Relaxed point defects in ZnAlTeAs (P-421m)

Each is one defect in a periodic cell, named by the atoms that it adds and removes. Nearby atoms may have rearranged, and its site needn't be the most stable one. Unless it was free, the lattice is the bulk crystal's, which may come from another functional.

S in place of one As atom (Al16As15STe16Zn16, charge -1), loosely relaxed in r2SCAN:
64
Lattice="11.7548 0 0 0 11.7548 0 0 0 11.8567" pbc="T T T"
Zn 5.874 0.026 -0.001
Zn 11.751 0.017 0.046
Zn 2.931 2.963 0.026
Zn 2.95 8.789 0.03
Te 4.437 1.512 1.597
Te 10.258 1.501 1.585
Te 7.336 4.4 1.591
Te 1.457 4.452 1.581
Te 4.414 7.31 1.618
Te 10.279 7.339 1.556
Te 1.471 10.271 1.591
Te 7.334 10.286 1.586
Al 2.938 0.036 3.215
Al 8.797 0.023 3.238
Al 8.805 5.897 3.239
Zn 11.736 2.981 3.271
Al 2.936 5.845 3.31
Zn 5.861 8.827 3.319
Zn 11.731 8.828 3.264
Zn 5.811 2.989 3.4
As 1.437 1.457 4.479
As 1.493 7.409 4.525
As 10.232 10.275 4.523
As 4.4 10.352 4.548
As 7.364 1.49 4.557
As 10.298 4.478 4.578
As 7.326 7.322 4.562
As 4.25 4.339 4.722
Al 5.917 0.012 5.936
Al 8.842 2.954 5.932
Al 5.839 5.838 5.924
Al 11.739 6.048 5.907
Al 8.793 8.809 5.923
Al 2.938 8.882 5.92
Al 11.723 11.753 5.862
Al 2.666 2.75 6.226
S 1.419 4.77 7.202
As 4.484 1.437 7.336
As 10.322 1.489 7.258
As 7.353 4.413 7.3
As 4.441 7.417 7.268
As 10.269 7.407 7.335
As 1.453 10.326 7.296
As 7.357 10.276 7.31
Al 0.712 2.488 7.996
Zn 8.826 0.049 8.536
Zn 2.916 6.048 8.537
Zn 2.973 0.002 8.606
Al 5.905 2.937 8.594
Zn 8.927 5.778 8.612
Al 5.924 8.802 8.62
Al 11.748 8.877 8.606
Te 10.473 4.244 10.108
Te 4.35 4.422 10.196
Te 7.363 1.494 10.279
Te 7.392 7.287 10.252
Te 1.427 7.376 10.279
Te 4.448 10.23 10.295
Te 10.273 10.328 10.277
Te 1.536 1.405 10.356
Zn 8.887 3.047 11.777
Zn 11.645 5.809 11.774
Zn 5.855 5.862 11.831
Zn 8.795 8.823 11.84

S in place of one As atom (Al16As15STe16Zn16, atomic moments summing to 0.3 μB), relaxed in r2SCAN:
64
Lattice="11.7548 0 0 0 11.7548 0 0 0 11.8567" pbc="T T T"
Zn 5.876 0.004 0.006
Zn 2.939 2.941 0.023
Zn 8.812 2.98 0.01
Zn 5.875 5.877 0.016
Te 10.284 7.383 1.541
Te 4.426 1.484 1.601
Te 10.285 1.484 1.583
Te 1.445 4.416 1.576
Te 7.371 4.462 1.615
Te 4.394 7.345 1.589
Te 1.464 10.311 1.567
Te 7.34 10.279 1.587
Al 2.941 0.013 3.247
Al 8.804 0.015 3.239
Al 2.913 5.875 3.245
Zn 0.021 2.931 3.301
Zn 5.88 2.974 3.323
Al 8.906 5.96 3.312
Zn 5.858 8.817 3.31
Zn 11.727 8.836 3.283
As 10.234 4.334 4.549
As 1.507 7.389 4.525
As 1.488 1.469 4.579
As 7.341 1.454 4.559
As 4.348 4.421 4.589
As 7.332 7.343 4.565
As 4.387 10.306 4.559
As 10.255 10.315 4.551
Al 11.177 6.432 5.364
Al 8.806 2.895 5.942
Al 5.871 5.87 5.92
Al 2.946 8.822 5.926
Al 8.782 8.84 5.926
Al 11.751 11.747 5.916
Al 5.871 11.751 5.922
Al 2.952 2.905 5.984
As 4.435 1.46 7.32
As 10.339 1.491 7.305
As 7.323 4.373 7.29
As 4.402 7.336 7.292
As 1.459 10.273 7.291
As 7.308 10.29 7.306
S 1.575 4.214 7.367
As 10.217 7.425 7.364
Zn 8.828 0.01 8.549
Zn 2.955 5.808 8.539
Zn 8.79 5.847 8.548
Al 0.097 2.926 8.581
Al 5.891 2.917 8.622
Al 0.007 8.828 8.602
Al 5.87 8.797 8.611
Zn 2.947 11.732 8.558
Te 10.329 4.392 10.209
Te 1.483 7.309 10.218
Te 1.505 1.457 10.268
Te 7.376 1.464 10.279
Te 4.414 4.39 10.269
Te 7.347 7.324 10.26
Te 4.412 10.273 10.271
Te 10.29 10.292 10.256
Zn 11.739 0.022 11.843
Zn 11.727 5.901 11.83
Zn 2.922 8.806 11.846
Zn 8.797 8.83 11.824

S in place of one As atom (Al32As31STe32Zn32, charge +1), relaxed in r2SCAN:
128
Lattice="-11.7548 -11.7548 0 11.7548 -11.7548 0 0 -11.7548 11.8567" pbc="T T T"
Zn -8.805 -14.701 -0.001
Zn 2.936 -8.821 0.021
Zn 0 -5.885 0.017
Te -1.462 -22.036 1.586
Te -4.408 -19.102 1.59
Te 1.466 -19.106 1.581
Te -7.339 -16.158 1.589
Te -1.461 -16.154 1.589
Te 4.415 -16.159 1.59
Te -10.282 -13.225 1.591
Te -4.409 -13.227 1.588
Te 1.464 -13.224 1.589
Te 7.345 -13.228 1.59
Te -7.336 -10.279 1.588
Te -1.456 -10.274 1.585
Te 4.419 -10.28 1.589
Te -4.41 -7.355 1.589
Te 1.467 -7.349 1.594
Te -1.461 -4.401 1.586
Al -2.933 -23.513 3.243
Al 2.955 -23.506 3.244
Al -8.808 -17.635 3.246
Al -2.928 -17.625 3.242
Al 2.938 -17.639 3.226
Al 8.825 -17.641 3.24
Al -2.932 -11.757 3.236
Al 2.941 -11.756 3.242
Zn 0.009 -26.455 3.312
Zn -5.874 -20.571 3.315
Zn 0.004 -20.575 3.291
Zn 5.874 -20.585 3.318
Zn -5.871 -14.695 3.309
Zn -0.006 -14.702 3.317
Zn 5.882 -14.7 3.313
Zn 0.002 -8.821 3.316
As -1.481 -24.974 4.553
As -4.391 -22.061 4.555
As 1.477 -22.046 4.566
As -7.357 -19.091 4.557
As -1.466 -19.101 4.565
As 4.38 -19.082 4.572
As -10.264 -16.183 4.556
As -4.387 -16.182 4.555
As 1.494 -16.2 4.574
As 7.37 -16.184 4.551
As -7.356 -13.213 4.556
As -1.48 -13.212 4.557
As 4.397 -13.214 4.552
As -4.386 -10.306 4.557
As 1.49 -10.302 4.556
As -1.477 -7.336 4.557
Al 0 -23.526 5.924
Al -2.956 -20.566 5.925
Al 2.956 -20.592 5.911
Al -5.881 -17.629 5.924
Al -0.024 -17.613 5.913
Al 5.895 -17.633 5.925
Al -8.815 -14.696 5.924
Al -2.943 -14.69 5.918
Al 2.934 -14.674 5.926
Al 8.815 -14.694 5.93
Al -5.878 -11.753 5.918
Al 5.874 -11.753 5.93
Al -0.002 -11.745 5.923
Al -2.933 -8.816 5.924
Al 2.937 -8.812 5.927
Al 0.002 -5.876 5.926
As -1.459 -27.907 7.294
As -4.427 -24.996 7.299
As 1.451 -25.002 7.295
As -7.338 -22.028 7.294
As -1.443 -22.012 7.277
As 4.406 -22.022 7.313
As -10.304 -19.118 7.296
As -4.434 -19.12 7.295
S 1.423 -19.146 7.282
As 7.334 -19.12 7.296
As -7.338 -16.153 7.294
As -1.454 -16.162 7.311
As 4.41 -16.159 7.275
As -4.429 -13.241 7.299
As 1.449 -13.234 7.295
As -1.459 -10.273 7.297
Zn -2.936 -23.507 8.55
Zn 2.939 -23.537 8.546
Zn -8.82 -17.636 8.54
Zn -2.965 -17.635 8.544
Zn 8.818 -17.635 8.542
Zn -2.94 -11.757 8.539
Zn 2.936 -11.752 8.543
Al -0.008 -26.455 8.609
Al -5.888 -20.576 8.611
Al -0.002 -20.568 8.596
Al 5.888 -20.573 8.608
Zn 2.963 -17.606 8.575
Al -5.885 -14.7 8.606
Al -0.005 -14.681 8.606
Al 5.869 -14.698 8.619
Al -0.004 -8.816 8.607
Te 1.478 -22.018 10.239
Te -1.456 -19.087 10.24
Te -1.479 -30.852 10.262
Te -4.409 -27.919 10.262
Te 1.466 -27.921 10.263
Te -7.357 -24.973 10.263
Te -1.478 -24.972 10.262
Te 4.4 -24.981 10.269
Te -10.289 -22.042 10.261
Te -4.408 -22.04 10.262
Te 7.346 -22.042 10.266
Te -7.36 -19.097 10.264
Te 4.387 -19.108 10.253
Te -4.414 -16.166 10.267
Te 1.457 -16.175 10.251
Te -1.476 -13.22 10.266
Zn -0.007 -29.392 11.849
Zn -0.009 -23.511 11.848
Zn -8.816 -20.584 11.849
Zn -5.879 -29.381 11.854
Zn -2.941 -26.45 11.855
Zn 2.929 -26.458 11.855
Zn -5.873 -23.518 11.855
Zn 5.876 -23.519 11.855
Zn -2.936 -20.584 11.851
Zn 8.817 -20.571 11.855
Zn -5.882 -17.647 11.854
Zn -2.942 -14.7 11.855
Zn 0.006 -11.76 11.854

S in place of one As atom (Al16As15STe16Zn16, charge +1), relaxed in HSE06:
64
Lattice="11.7548 0 0 0 11.7548 0 0 0 11.8567" pbc="T T T"
Zn 5.873 0.004 0.001
Zn 2.933 2.945 0.005
Zn 5.869 5.885 0.001
Zn 11.747 5.884 0.007
Zn 2.937 8.82 0
Zn 8.808 8.825 0.001
Te 4.401 1.47 1.592
Te 10.282 1.471 1.596
Te 1.465 4.409 1.592
Te 7.355 4.416 1.6
Te 4.398 7.341 1.598
Te 10.28 7.346 1.594
Te 1.473 10.295 1.6
Te 7.349 10.293 1.596
Al 8.809 0.005 3.249
Al 2.926 5.877 3.237
Al 2.94 0.015 3.253
Zn 5.867 2.94 3.309
Zn 11.749 2.942 3.298
Al 8.818 5.891 3.256
Zn 5.875 8.822 3.303
Zn 11.746 8.815 3.309
As 1.472 1.469 4.574
As 7.357 1.458 4.562
As 4.363 4.436 4.576
As 10.276 4.421 4.573
As 1.487 7.315 4.577
As 7.357 7.333 4.563
As 4.383 10.307 4.558
As 10.262 10.307 4.562
Al 2.956 2.916 5.914
Al 8.811 2.937 5.925
Al 5.887 5.87 5.924
Al 11.734 5.893 5.914
Al 2.939 8.822 5.925
Al 8.82 8.811 5.923
Al 0.002 11.742 5.926
Al 5.877 11.75 5.92
As 4.417 1.492 7.306
As 10.32 1.5 7.277
S 1.421 4.352 7.272
As 7.333 4.391 7.291
As 4.418 7.351 7.273
As 10.312 7.354 7.311
As 1.456 10.268 7.291
As 7.329 10.264 7.296
Zn 8.821 0.006 8.555
Al 0.005 2.941 8.591
Al 5.891 2.936 8.6
Zn 2.953 5.891 8.566
Zn 8.806 5.877 8.554
Al 0.003 8.827 8.604
Al 5.872 8.807 8.61
Zn 2.938 11.746 8.553
Te 1.475 1.49 10.233
Te 4.402 4.394 10.238
Te 10.316 4.407 10.232
Te 1.462 7.332 10.241
Te 7.35 1.472 10.257
Te 7.347 7.342 10.258
Te 4.41 10.279 10.257
Te 10.294 10.281 10.257
Zn 11.748 0.01 11.855
Zn 8.816 2.942 11.854

S in place of one As atom (Al16As15STe16Zn16, atomic moments summing to 0.3 μB), relaxed in HSE06:
64
Lattice="11.7548 0 0 0 11.7548 0 0 0 11.8567" pbc="T T T"
Zn 2.934 2.94 0.02
Zn 5.869 5.882 0.001
Zn 2.934 8.824 0.001
Zn 8.814 8.821 0.003
Zn 11.753 11.749 0.031
Te 4.416 1.474 1.603
Te 10.268 1.474 1.598
Te 1.46 4.419 1.593
Te 7.356 4.413 1.591
Te 4.399 7.343 1.598
Te 10.285 7.332 1.581
Te 1.472 10.28 1.628
Te 7.34 10.289 1.593
Al 2.931 5.875 3.248
Al 2.931 0.032 3.263
Al 8.797 0.005 3.254
Zn 5.861 2.947 3.314
Zn 11.738 2.951 3.299
Al 8.817 5.891 3.253
Zn 5.865 8.828 3.311
Zn 11.743 8.818 3.3
As 1.491 7.35 4.546
As 1.454 1.478 4.579
As 7.35 1.467 4.561
As 4.346 4.419 4.593
As 10.28 4.447 4.591
As 7.346 7.33 4.563
As 4.378 10.325 4.576
As 10.252 10.299 4.555
Al 5.869 0.021 5.937
Al 11.724 0.002 5.93
Al 8.803 2.942 5.933
Al 0.01 5.948 5.912
Al 5.869 5.867 5.924
Al 2.926 8.834 5.931
Al 8.806 8.813 5.923
Al 2.881 2.94 5.973
S 1.452 4.504 7.209
As 4.397 1.51 7.319
As 10.261 1.474 7.277
As 7.329 4.402 7.3
As 4.418 7.367 7.276
As 10.294 7.365 7.315
As 1.439 10.285 7.295
As 7.309 10.258 7.298
Al 0.226 2.759 8.432
Zn 2.925 0.004 8.562
Zn 8.793 0.001 8.555
Al 5.881 2.946 8.605
Zn 8.849 5.837 8.581
Zn 2.94 5.921 8.556
Al 5.891 8.781 8.616
Al 11.743 8.837 8.606
Te 10.43 4.286 10.142
Te 4.379 4.402 10.238
Te 4.425 10.259 10.249
Te 1.504 1.413 10.338
Te 7.344 1.489 10.266
Te 1.441 7.343 10.253
Te 7.372 7.319 10.265
Te 10.285 10.296 10.264
Zn 8.852 2.974 11.822
Zn 11.715 5.84 11.83
Zn 5.869 0.003 11.853

S in place of one As atom (Al16As15STe16Zn16, charge -1), loosely relaxed in HSE06:
64
Lattice="11.7548 0 0 0 11.7548 0 0 0 11.8567" pbc="T T T"
Zn 11.749 0.021 0.022
Zn 2.936 2.956 0.007
Zn 2.941 8.807 0.01
Te 4.431 1.494 1.593
Te 10.257 1.493 1.595
Te 7.335 4.412 1.61
Te 1.474 4.45 1.59
Te 4.389 7.31 1.622
Te 10.278 7.34 1.59
Te 1.474 10.286 1.59
Te 7.341 10.294 1.588
Al 2.944 0.027 3.215
Al 8.805 0.019 3.236
Zn 11.748 2.969 3.286
Al 2.944 5.829 3.316
Al 8.807 5.891 3.252
Zn 5.865 8.818 3.302
Zn 11.748 8.83 3.284
Zn 5.827 2.971 3.372
As 1.447 1.436 4.488
As 1.507 7.394 4.531
As 4.403 10.348 4.547
As 10.229 10.28 4.53
As 7.378 1.483 4.554
As 10.301 4.48 4.587
As 7.325 7.313 4.565
As 4.253 4.322 4.719
Al 5.925 0.009 5.925
Al 11.71 0.003 5.866
Al 8.842 2.959 5.932
Al 5.832 5.826 5.915
Al 11.735 6.054 5.915
Al 8.785 8.813 5.916
Al 2.943 8.875 5.917
Al 2.678 2.728 6.225
S 1.398 4.785 7.212
As 4.503 1.435 7.326
As 10.326 1.506 7.269
As 7.348 4.413 7.296
As 4.447 7.413 7.262
As 10.257 7.418 7.325
As 1.442 10.319 7.278
As 7.352 10.275 7.303
Al 0.724 2.504 7.969
Zn 2.952 0.015 8.574
Zn 8.83 0.035 8.55
Al 5.91 2.937 8.593
Zn 8.897 5.807 8.612
Zn 2.926 6.043 8.556
Al 5.915 8.809 8.615
Al 11.749 8.868 8.591
Te 10.457 4.259 10.133
Te 4.372 4.418 10.194
Te 1.512 1.431 10.328
Te 7.361 1.5 10.278
Te 7.37 7.317 10.257
Te 1.414 7.384 10.277
Te 4.436 10.24 10.269
Te 10.285 10.308 10.267
Zn 5.873 0.012 11.845
Zn 8.868 3.038 11.811
Zn 11.66 5.826 11.812
Zn 5.858 5.875 11.85
Zn 8.81 8.817 11.855
